Relaxed crystal structures

VF3 (R-3c), relaxed in PBE:
{"group": "R-3c", "cell": {"a": 5.278, "c": 13.493}, "sites": [["V", "6b", 0, 0, 0], ["F", "18e", 0.4165, 0, 0.25]]}

NaVF3 (Pnma), relaxed in PBE:
{"group": "Pnma", "cell": {"a": 5.739, "b": 7.949, "c": 5.548}, "sites": [["Na", "4c", 0.0538, 0.25, 0.9857], ["V", "4b", 0, 0, 0.5], ["F", "4c", 0.4519, 0.25, 0.1106], ["F", "8d", 0.301, 0.0577, 0.6954]]}

K2MnVF6 (Fm-3m), relaxed in PBE:
{"group": "Fm-3m", "cell": {"a": 8.406}, "sites": [["K", "8c", 0.25, 0.25, 0.25], ["V", "4a", 0, 0, 0], ["Mn", "4b", 0.5, 0.5, 0.5], ["F", "24e", 0.2471, 0, 0]]}

VF2 (Pa-3), relaxed in PBE:
{"group": "Pa-3", "cell": {"a": 5.175}, "sites": [["V", "4a", 0, 0, 0], ["F", "8c", 0.3429, 0.3429, 0.3429]]}

CsV2F6 (Fd-3m), relaxed in PBE:
{"group": "Fd-3m", "origin": 2, "cell": {"a": 10.598}, "sites": [["Cs", "8a", 0.125, 0.125, 0.125], ["V", "16d", 0.5, 0.5, 0.5], ["F", "48f", 0.4315, 0.125, 0.125]]}

CsAlVF6 (Imma), relaxed in PBE:
{"group": "Imma", "cell": {"a": 7.206, "b": 7.48, "c": 10.326}, "sites": [["Cs", "4e", 0, 0.25, 0.6196], ["V", "4a", 0, 0, 0], ["Al", "4c", 0.25, 0.25, 0.25], ["F", "4e", 0, 0.25, 0.913], ["F", "4e", 0, 0.25, 0.2922], ["F", "16j", 0.2136, 0.0775, 0.1286]]}

HfVF6 (Fm-3m), relaxed in PBE:
{"group": "Fm-3m", "cell": {"a": 8.192}, "sites": [["Hf", "4a", 0, 0, 0], ["V", "4b", 0.5, 0.5, 0.5], ["F", "24e", 0.2465, 0, 0]]}

LiVF3 (R3c), relaxed in PBE:
{"group": "R3c", "cell": {"a": 5.23, "c": 14.318}, "sites": [["Li", "6a", 0, 0, 0.293], ["V", "6a", 0, 0, 0.0043], ["F", "18b", 0.0195, 0.3528, 0.0802]]}
